Relaxed structures from a DFT study of interstitial H at the threading screw (c-type) dislocation in GaN (P63mc)

They can include metastable forms and reference structures, such as a clean host or a free molecule. Learned potentials proposed many of the starting structures, and made any amorphous part.

The defect in the dipole's cell (Ga336HN336, charge +1), relaxed in r2SCAN:
673
Lattice="17.5781 -19.2567 2.5678 20.6375 19.2567 -2.5087 0 0 10.3674" pbc="T T T"
N 15.417 13.26 -1.369
N 16.978 10.521 -1.331
N 23.317 10.559 -1.312
N 24.904 13.322 -1.299
N 20.146 10.546 -1.243
N 18.568 13.299 -1.179
N 21.735 13.317 -1.161
N 23.312 16.087 -0.993
Ga 13.746 8.693 -0.906
Ga 26.521 8.724 -0.906
N 20.149 16.073 -0.941
Ga 15.361 11.423 -0.781
Ga 15.335 5.949 -0.656
Ga 24.908 5.99 -0.7
Ga 16.942 8.693 -0.678
Ga 23.326 8.727 -0.679
Ga 24.93 11.472 -0.742
Ga 20.134 8.714 -0.6
Ga 18.546 11.448 -0.611
Ga 21.737 11.466 -0.6
Ga 16.963 14.184 -0.551
Ga 18.53 5.963 -0.511
Ga 21.72 5.98 -0.523
Ga 20.147 14.204 -0.454
Ga 23.334 14.217 -0.512
Ga 23.295 3.248 -0.361
N 4.261 3.245 -0.255
Ga 16.934 3.215 -0.33
Ga 20.118 3.229 -0.285
Ga 18.562 16.947 -0.229
Ga 21.732 16.96 -0.222
Ga 12.189 0.461 0.016
Ga 15.363 0.467 -0.013
Ga 18.531 0.471 0.001
Ga 21.679 0.486 0.014
Ga 24.79 0.528 0.027
N 32.836 3.23 -0.002
N 7.502 3.235 0.055
N 9.266 0.39 0.228
Ga 2.649 2.29 0.228
Ga 5.837 2.288 0.349
Ga 23.353 -2.274 0.389
Ga 34.49 2.272 0.384
Ga 13.813 -2.288 0.474
N 9.053 5.956 0.504
N 31.227 5.952 0.453
N 28.286 -3.185 0.56
N 29.553 3.178 0.624
Ga 26.556 -2.301 0.666
Ga 31.287 2.283 0.67
N 10.617 8.71 0.705
N 29.655 8.725 0.715
N 29.799 -5.965 0.845
Ga 24.962 -5.04 0.804
N 8.948 -3.152 0.767
N 10.739 3.218 0.806
Ga 32.885 5.028 0.835
N 7.433 -5.933 0.908
Ga 12.238 -5.029 0.897
Ga 10.63 -2.247 0.93
Ga 9.053 2.387 0.87
Ga 7.396 5.034 0.872
N 28.053 5.967 0.898
N 12.217 5.95 0.975
N 13.787 8.701 1.049
Ga 10.648 -7.778 1.127
Ga 26.563 -7.79 1.096
N 26.483 8.731 1.05
Ga 28.15 -5.031 1.226
N 31.489 -3.275 1.179
Ga 8.983 7.78 1.156
N 15.392 11.432 1.172
N 24.9 11.495 1.214
N 5.823 -3.169 1.309
N 26.405 3.255 1.288
Ga 29.699 5.021 1.273
N 15.362 5.924 1.3
N 24.869 5.985 1.253
N 16.959 8.686 1.276
N 23.302 8.731 1.274
N 18.553 11.461 1.342
Ga 9.063 -4.99 1.352
N 13.789 3.141 1.437
Ga 10.579 5.026 1.393
N 18.537 5.936 1.442
N 21.709 5.957 1.431
N 20.13 8.709 1.353
N 21.724 11.482 1.354
N 16.981 14.215 1.403
N 23.314 14.251 1.443
Ga 7.479 -7.776 1.484
Ga 29.739 -7.805 1.47
N 34.574 -3.2 1.543
Ga 12.159 7.788 1.545
Ga 28.114 7.806 1.522
N 20.143 14.234 1.5
N 27.692 0.532 1.6
N 16.952 3.17 1.627
N 23.282 3.202 1.594
Ga 31.375 -5.109 1.72
Ga 29.864 -2.428 1.66
N 7.169 -0.375 1.656
N 20.122 3.186 1.67
Ga 13.753 10.535 1.664
Ga 26.524 10.566 1.702
N 18.555 16.988 1.726
N 21.723 17 1.732
Ga 5.883 -5.035 1.776
N 30.116 -0.529 1.817
N 4.184 -0.393 1.801
H 28.638 0.123 1.805
Ga 28.008 2.371 1.789
Ga 26.494 5.105 1.783
Ga 15.341 7.783 1.845
Ga 24.918 7.83 1.831
Ga 7.403 -2.255 1.882
N 1.066 -0.415 1.853
N 33.096 -0.429 1.885
N 36.157 -0.425 1.927
N 15.391 0.397 1.942
Ga 13.742 5.029 1.87
Ga 16.954 10.521 1.903
Ga 23.333 10.566 1.919
Ga 15.38 13.241 1.867
Ga 24.935 13.317 1.93
N 12.239 0.293 1.97
N 18.546 0.422 1.954
N 21.692 0.434 1.965
N 24.796 0.441 1.961
Ga 18.539 7.791 1.997
Ga 21.729 7.812 1.992
Ga 20.142 10.547 1.988
Ga 12.218 2.221 2.05
Ga 16.936 5.044 2.096
Ga 23.313 5.078 2.065
Ga 18.553 13.281 2.052
Ga 21.741 13.302 2.069
N 18.628 -16.018 2.246
Ga 4.265 -2.282 2.184
Ga 32.973 -2.332 2.186
N 2.637 2.353 2.184
Ga 20.127 5.058 2.155
Ga 23.334 16.055 2.236
N 15.421 -16.022 2.302
N 16.997 -2.34 2.271
N 20.18 -2.329 2.259
N 23.369 -2.324 2.345
Ga 8.807 0.344 2.302
Ga 15.362 2.289 2.314
Ga 24.881 2.348 2.258
N 34.483 2.334 2.345
N 5.815 2.382 2.298
Ga 20.143 16.038 2.288
N 13.825 -2.364 2.425
Ga 18.535 2.303 2.391
Ga 21.71 2.319 2.385
N 17.011 -13.288 2.495
N 20.22 -13.282 2.506
N 18.601 -5.077 2.48
N 21.796 -5.069 2.537
N 13.799 -13.29 2.64
N 18.61 -10.55 2.601
N 17.006 -7.818 2.623
N 20.207 -7.811 2.615
N 15.409 -5.086 2.575
N 26.58 -2.324 2.621
Ga 2.632 0.464 2.588
Ga 5.731 0.475 2.58
Ga 31.581 0.456 2.643
N 31.289 2.349 2.63
N 23.43 -13.285 2.689
N 15.404 -10.556 2.673
N 21.816 -10.545 2.683
Ga 13.828 -0.462 2.746
Ga 16.972 -0.457 2.694
Ga 20.121 -0.449 2.698
Ga 23.252 -0.436 2.732
Ga 26.372 -0.408 2.699
Ga 34.608 0.439 2.71
Ga 37.717 0.454 2.671
Ga 17.04 -16.971 2.8
N 13.808 -7.823 2.783
N 23.408 -7.803 2.762
N 12.226 -5.097 2.849
N 24.991 -5.055 2.758
N 8.968 2.272 2.826
N 7.426 5.065 2.825
N 32.859 5.067 2.791
N 12.198 -10.547 2.894
N 25.016 -10.547 2.921
N 10.674 -2.424 2.89
Ga 18.589 -3.209 2.974
Ga 21.764 -3.2 3.015
Ga 4.216 3.217 2.972
Ga 15.43 -14.223 3.117
Ga 18.617 -14.219 3.055
Ga 21.8 -14.218 3.144
N 10.607 -7.778 3.084
N 26.596 -7.797 3.052
Ga 15.427 -3.217 3.059
Ga 10.712 -0.539 3.102
N 9.031 7.774 3.114
Ga 17.018 -11.472 3.23
Ga 20.203 -11.466 3.237
Ga 17.015 -5.968 3.197
Ga 20.191 -5.959 3.182
N 28.178 -5.066 3.182
Ga 24.948 -3.176 3.2
Ga 32.911 3.189 3.216
N 29.652 5.03 3.227
Ga 15.426 -8.725 3.332
Ga 18.607 -8.717 3.252
Ga 21.79 -8.711 3.325
Ga 23.37 -5.95 3.319
N 9.009 -4.996 3.313
Ga 7.383 3.183 3.268
Ga 13.83 -11.471 3.374
Ga 23.384 -11.467 3.404
N 7.434 -7.759 3.441
N 29.78 -7.795 3.427
Ga 13.845 -5.981 3.373
Ga 12.294 -3.247 3.355
N 10.625 4.975 3.354
Ga 24.968 -8.714 3.548
N 12.2 7.759 3.503
N 28.072 7.789 3.479
Ga 12.236 -8.712 3.556
Ga 26.538 -5.961 3.631
N 29.875 -2.583 3.576
N 13.784 10.538 3.62
Ga 10.649 -11.473 3.66
Ga 10.652 -5.94 3.715
N 31.419 -5.107 3.675
N 5.848 -4.983 3.735
N 27.979 2.339 3.745
N 26.454 5.065 3.74
Ga 8.979 5.93 3.729
Ga 31.302 5.946 3.672
N 26.49 10.56 3.657
Ga 28.126 -3.251 3.768
N 7.432 -2.172 3.841
Ga 29.697 3.207 3.812
N 13.789 4.989 3.827
N 15.37 7.769 3.8
N 24.89 7.81 3.785
N 15.38 13.304 3.821
Ga 9.063 -8.699 3.885
Ga 28.145 -8.714 3.886
Ga 29.801 -0.716 3.883
N 18.548 7.782 3.949
N 21.72 7.798 3.945
Ga 10.569 8.704 3.933
Ga 29.706 8.715 3.942
N 16.965 10.537 3.856
N 20.139 10.553 3.941
N 23.313 10.564 3.873
N 24.901 13.325 3.885
Ga 9.079 -3.17 3.972
N 12.236 2.177 3.996
Ga 10.561 3.139 3.998
N 16.957 5.015 4.05
N 23.295 5.046 4.019
N 18.551 13.313 4.007
N 21.728 13.323 4.024
Ga 29.741 -5.97 4.067
Ga 7.48 -5.934 4.136
N 32.973 -2.295 4.139
N 4.263 -2.233 4.14
N 20.129 5.03 4.108
Ga 28.116 5.966 4.126
N 24.865 2.301 4.211
Ga 12.148 5.935 4.203
N 20.129 16.081 4.243
N 23.303 16.09 4.192
N 15.371 2.247 4.268
N 18.543 2.266 4.345
N 21.712 2.28 4.34
Ga 13.744 8.702 4.277
Ga 26.523 8.725 4.277
Ga 15.346 11.45 4.402
Ga 24.929 11.473 4.442
Ga 31.392 -3.335 4.464
Ga 5.903 -3.178 4.535
N 2.659 0.504 4.54
N 5.857 0.539 4.512
Ga 26.49 3.287 4.525
Ga 15.335 5.953 4.527
Ga 24.91 6 4.485
Ga 16.936 8.703 4.506
Ga 23.324 8.732 4.506
N 16.957 -0.494 4.648
N 31.307 0.359 4.646
N 37.692 0.49 4.625
Ga 28.033 0.558 4.594
Ga 20.131 8.719 4.584
Ga 18.538 11.458 4.573
Ga 21.733 11.47 4.585
Ga 16.945 14.205 4.631
N 13.765 -0.513 4.702
N 20.131 -0.485 4.651
N 23.288 -0.474 4.684
N 26.417 -0.42 4.706
N 34.512 0.471 4.662
Ga 13.732 3.202 4.66
Ga 18.529 5.967 4.672
Ga 21.72 5.984 4.661
Ga 20.138 14.21 4.731
Ga 23.33 14.219 4.672
N 17.032 -16.917 4.757
Ga 34.538 -3.241 4.764
Ga 23.304 3.256 4.823
N 18.584 -3.231 4.928
Ga 7.511 -0.404 4.896
N 4.259 3.245 4.929
Ga 16.936 3.216 4.854
Ga 20.122 3.231 4.899
N 18.614 -14.172 5.009
N 15.381 -3.238 5.015
N 21.789 -3.223 4.973
Ga 4.271 -0.45 5.037
Ga 18.539 16.954 4.959
Ga 21.721 16.963 4.961
N 15.417 -14.179 5.072
N 21.809 -14.162 5.097
N 20.204 -5.966 5.136
Ga 1.078 -0.463 5.085
Ga 32.913 -0.519 5.112
N 10.462 -0.409 5.081
Ga 24.852 0.534 5.138
N 17.009 -11.442 5.183
N 20.212 -11.435 5.19
N 18.607 -8.705 5.205
N 16.998 -5.972 5.151
N 25.008 -3.197 5.162
Ga 36.114 -0.483 5.161
Ga 12.19 0.462 5.199
Ga 15.366 0.467 5.171
Ga 18.538 0.473 5.183
Ga 21.699 0.491 5.187
N 7.501 3.236 5.239
N 32.829 3.2 5.177
N 13.806 -11.448 5.329
N 15.402 -8.71 5.286
N 21.814 -8.701 5.279
N 13.79 -5.969 5.329
N 23.414 -5.957 5.276
N 12.16 -3.212 5.318
N 23.414 -11.442 5.358
N 9.264 0.39 5.413
Ga 2.647 2.29 5.412
Ga 15.449 -16.054 5.528
Ga 18.624 -16.046 5.476
N 12.198 -8.707 5.512
N 25.017 -8.706 5.505
Ga 16.99 -2.287 5.501
Ga 20.171 -2.281 5.486
Ga 5.836 2.288 5.533
N 10.612 -11.466 5.616
N 26.62 -5.939 5.592
Ga 23.357 -2.262 5.57
Ga 34.482 2.259 5.568
N 31.246 5.971 5.632
Ga 17.023 -13.3 5.725
Ga 20.203 -13.293 5.736
N 10.588 -5.942 5.674
Ga 18.598 -5.04 5.71
N 28.238 -3.134 5.735
Ga 13.814 -2.287 5.657
N 9.054 5.959 5.688
Ga 18.609 -10.545 5.832
N 9.02 -8.706 5.841
N 28.194 -8.717 5.844
Ga 20.198 -7.791 5.846
Ga 15.417 -5.043 5.806
Ga 21.784 -5.033 5.766
Ga 26.552 -2.206 5.802
Ga 31.285 2.24 5.837
N 29.641 3.247 5.761
Ga 13.843 -13.304 5.869
Ga 23.382 -13.297 5.917
Ga 15.425 -10.55 5.904
Ga 21.794 -10.542 5.913
Ga 17.013 -7.796 5.854
N 10.62 8.716 5.889
N 29.658 8.724 5.899
Ga 13.83 -7.796 6.014
Ga 23.385 -7.786 5.99
N 29.778 -5.937 6.026
Ga 24.97 -5.014 5.975
N 8.947 -3.151 5.951
N 10.739 3.219 5.99
Ga 32.881 5.015 6.017
Ga 12.241 -10.548 6.121
Ga 24.979 -10.548 6.15
N 7.431 -5.931 6.092
Ga 12.238 -5.028 6.081
Ga 10.63 -2.246 6.114
Ga 9.052 2.386 6.054
Ga 7.397 5.035 6.056
N 28.072 5.956 6.084
N 12.218 5.952 6.159
N 13.788 8.707 6.232
N 26.486 8.724 6.233
Ga 10.649 -7.775 6.311
Ga 26.565 -7.774 6.282
Ga 8.986 7.784 6.339
Ga 28.144 -4.976 6.414
N 31.375 -3.164 6.41
N 24.9 5.949 6.44
N 15.387 11.454 6.354
N 24.902 11.491 6.397
Ga 9.063 -4.989 6.536
N 5.819 -3.168 6.493
N 28.712 0.512 6.539
N 26.51 3.156 6.476
Ga 29.735 5.041 6.463
N 15.363 5.926 6.484
N 16.958 8.692 6.459
N 20.134 8.706 6.537
N 23.312 8.717 6.46
N 18.554 11.463 6.525
N 21.727 11.477 6.538
N 13.791 3.142 6.62
Ga 10.58 5.027 6.576
N 18.541 5.936 6.626
N 21.722 5.947 6.615
N 16.984 14.227 6.584
N 23.317 14.249 6.626
Ga 7.479 -7.775 6.668
Ga 29.733 -7.784 6.65
N 34.532 -3.172 6.723
Ga 12.16 7.791 6.728
Ga 28.116 7.799 6.704
N 20.147 14.233 6.683
Ga 29.762 -2.211 6.801
N 7.165 -0.375 6.84
N 16.957 3.17 6.81
N 23.324 3.18 6.781
Ga 13.756 10.541 6.847
Ga 31.329 -5.05 6.907
Ga 28.206 2.379 6.921
N 20.135 3.184 6.854
Ga 26.525 10.561 6.885
N 18.573 16.993 6.911
N 21.732 17 6.915
Ga 5.881 -5.035 6.96
N 1.041 -0.412 7.038
N 4.175 -0.393 6.986
N 29.679 -0.18 6.952
Ga 26.53 5.056 6.963
Ga 15.341 7.786 7.028
Ga 24.93 7.81 7.013
Ga 15.375 13.266 7.048
Ga 7.401 -2.255 7.066
N 32.889 -0.376 7.085
N 36.09 -0.416 7.114
N 15.394 0.397 7.125
N 18.553 0.422 7.137
N 21.707 0.435 7.142
N 24.869 0.416 7.111
Ga 13.743 5.03 7.053
Ga 16.951 10.529 7.084
Ga 23.337 10.557 7.102
Ga 24.936 13.313 7.113
N 12.241 0.293 7.154
Ga 12.22 2.221 7.234
Ga 23.328 5.063 7.25
Ga 18.539 7.793 7.18
Ga 21.734 7.805 7.176
Ga 20.143 10.545 7.172
Ga 18.555 13.282 7.235
Ga 16.938 5.045 7.279
Ga 20.132 5.056 7.338
Ga 21.744 13.298 7.252
N 18.624 -16.021 7.431
Ga 4.26 -2.281 7.368
N 20.187 -2.329 7.442
Ga 32.938 -2.289 7.377
Ga 24.932 2.322 7.445
N 2.629 2.352 7.368
Ga 23.34 16.053 7.419
N 15.414 -16.032 7.485
N 17.001 -2.339 7.455
N 23.387 -2.327 7.534
Ga 8.805 0.343 7.486
Ga 15.365 2.289 7.498
N 34.449 2.345 7.526
N 5.812 2.381 7.481
Ga 20.154 16.036 7.472
N 13.826 -2.363 7.608
Ga 18.541 2.304 7.575
Ga 21.725 2.32 7.57
N 17.008 -13.291 7.68
N 20.219 -13.283 7.69
N 18.603 -5.076 7.664
N 21.802 -5.07 7.721
N 13.798 -13.299 7.825
N 18.61 -10.551 7.785
N 17.007 -7.818 7.807
N 20.209 -7.811 7.799
N 15.411 -5.085 7.759
N 26.605 -2.37 7.775
Ga 2.618 0.463 7.77
Ga 5.726 0.475 7.763
N 31.22 2.382 7.818
N 23.431 -13.282 7.874
N 15.404 -10.558 7.857
N 21.817 -10.546 7.867
N 23.41 -7.806 7.944
N 25.001 -5.074 7.932
Ga 13.829 -0.462 7.93
Ga 16.975 -0.456 7.878
Ga 20.124 -0.449 7.882
Ga 23.235 -0.439 7.914
Ga 34.517 0.448 7.874
Ga 37.682 0.455 7.852
Ga 17.034 -16.974 7.985
N 13.81 -7.821 7.967
N 12.227 -5.096 8.033
Ga 31.394 0.505 7.98
N 8.966 2.271 8.008
N 7.424 5.063 8.008
N 32.844 5.066 7.972
N 12.203 -10.541 8.077
N 25.021 -10.539 8.106
N 10.675 -2.424 8.073
Ga 26.097 -0.621 8.078
Ga 18.616 -14.221 8.239
N 26.611 -7.774 8.239
Ga 15.429 -3.216 8.243
Ga 18.592 -3.209 8.157
Ga 21.768 -3.203 8.202
Ga 4.211 3.215 8.155
Ga 15.428 -14.229 8.302
Ga 21.8 -14.217 8.328
N 10.608 -7.778 8.268
Ga 10.712 -0.538 8.285
N 9.031 7.771 8.297
Ga 17.018 -11.474 8.414
Ga 20.203 -11.467 8.421
Ga 18.608 -8.717 8.436
Ga 17.016 -5.968 8.381
Ga 20.193 -5.96 8.365
N 28.22 -4.991 8.378
Ga 24.952 -3.228 8.394
Ga 32.872 3.191 8.404
N 29.625 5.001 8.433
Ga 15.426 -8.726 8.516
Ga 21.791 -8.713 8.508
Ga 23.373 -5.959 8.504
N 9.01 -4.996 8.496
Ga 12.295 -3.246 8.539
Ga 7.381 3.181 8.451
N 10.624 4.973 8.537
Ga 13.83 -11.475 8.558
Ga 23.388 -11.463 8.587
N 7.434 -7.761 8.625
N 29.785 -7.777 8.609
Ga 13.846 -5.98 8.557
Ga 12.238 -8.709 8.74
Ga 24.979 -8.703 8.73
N 12.201 7.754 8.686
N 28.066 7.785 8.661
Ga 10.657 -11.465 8.845
Ga 26.573 -5.93 8.814
N 29.945 -2.208 8.807
N 13.792 10.525 8.803
N 26.49 10.557 8.84
Ga 10.653 -5.94 8.898
N 5.849 -4.985 8.918
N 31.409 -5.046 8.854
N 27.916 2.207 8.866
N 26.451 5.034 8.916
Ga 8.978 5.927 8.912
Ga 31.286 5.931 8.863
Ga 28.276 -3.164 8.976
N 7.434 -2.173 9.024
Ga 29.618 3.172 9.042
N 13.789 4.987 9.01
N 15.373 7.763 8.984
N 24.893 7.8 8.966
Ga 9.064 -8.7 9.069
Ga 28.152 -8.706 9.069
N 18.553 7.775 9.132
N 21.723 7.792 9.128
Ga 10.569 8.697 9.117
Ga 29.701 8.712 9.126
Ga 9.081 -3.17 9.155
N 12.235 2.176 9.179
Ga 10.56 3.138 9.181
N 16.957 5.012 9.233
N 23.294 5.036 9.202
Ga 29.755 -5.956 9.256
Ga 7.481 -5.936 9.319
N 4.267 -2.234 9.323
N 33.026 -2.248 9.324
N 20.129 5.027 9.291
Ga 28.1 5.964 9.311
N 24.845 2.263 9.395
Ga 12.148 5.931 9.386
N 15.369 2.246 9.451
N 18.54 2.264 9.528
N 21.703 2.273 9.522
Ga 31.409 -3.254 9.602
Ga 5.906 -3.18 9.718
N 2.669 0.505 9.721
N 5.861 0.539 9.694
Ga 26.471 3.253 9.7
N 16.952 -0.496 9.831
N 20.118 -0.489 9.832
N 34.576 0.504 9.82
N 37.716 0.497 9.802
Ga 13.731 3.201 9.843
N 17.015 -16.917 9.94
N 13.763 -0.514 9.885
N 23.255 -0.486 9.859
N 26.286 -0.542 9.912
N 31.476 0.511 9.897
Ga 34.558 -3.238 9.957
Ga 27.886 0.511 9.98
N 18.581 -3.234 10.111
Ga 29.915 -0.537 10.087
Ga 7.514 -0.404 10.079
N 18.609 -14.174 10.192
N 15.38 -3.24 10.198
N 21.784 -3.23 10.156
Ga 4.277 -0.45 10.22
N 15.408 -14.182 10.256
N 21.806 -14.164 10.281
N 16.996 -5.974 10.334
N 20.201 -5.969 10.319
N 25 -3.237 10.35
Ga 1.091 -0.463 10.266
Ga 33.029 -0.5 10.308
Ga 36.148 -0.473 10.339
N 10.463 -0.409 10.264
N 17.006 -11.445 10.367
N 20.209 -11.438 10.373
N 18.605 -8.707 10.389
N 13.802 -11.452 10.512
N 23.413 -11.445 10.541
N 15.4 -8.712 10.469
N 21.811 -8.706 10.462
N 13.789 -5.972 10.513
N 23.408 -5.969 10.459
N 12.16 -3.213 10.502
Ga 15.428 -16.059 10.713
Ga 18.614 -16.049 10.659
N 12.195 -8.712 10.697
N 25.015 -8.713 10.686
Ga 16.988 -2.289 10.685
Ga 20.168 -2.285 10.671
N 10.604 -11.478 10.803
N 26.619 -5.955 10.772
Ga 17.017 -13.303 10.909
Ga 20.199 -13.296 10.919
N 10.588 -5.944 10.857
Ga 18.596 -5.042 10.894
Ga 18.606 -10.548 11.015
N 9.019 -8.709 11.025
N 28.196 -8.726 11.026
Ga 17.011 -7.798 11.037
Ga 20.196 -7.793 11.029
Ga 15.415 -5.045 10.99
Ga 21.78 -5.038 10.95
Ga 13.833 -13.308 11.051
Ga 23.38 -13.3 11.1
Ga 15.422 -10.553 11.087
Ga 21.791 -10.546 11.097
Ga 13.828 -7.799 11.198
Ga 23.382 -7.795 11.175
Ga 12.236 -10.554 11.305
Ga 24.977 -10.553 11.332
